Relaxed crystal structures

BaBeH4 (P42/nmc), relaxed in r2SCAN:
{"group": "P4_2/nmc", "origin": 2, "cell": {"a": 4.811, "c": 6.664}, "sites": [["Ba", "2a", 0.75, 0.25, 0.75], ["Be", "2b", 0.75, 0.25, 0.25], ["H", "8g", 0.25, 0.5078, 0.6251]]}

LiMgH4 (P4/mmm), relaxed in r2SCAN:
{"group": "P4/mmm", "cell": {"a": 3.236, "c": 4.613}, "sites": [["Li", "1a", 0, 0, 0], ["Mg", "1d", 0.5, 0.5, 0.5], ["H", "4i", 0, 0.5, 0.25]]}
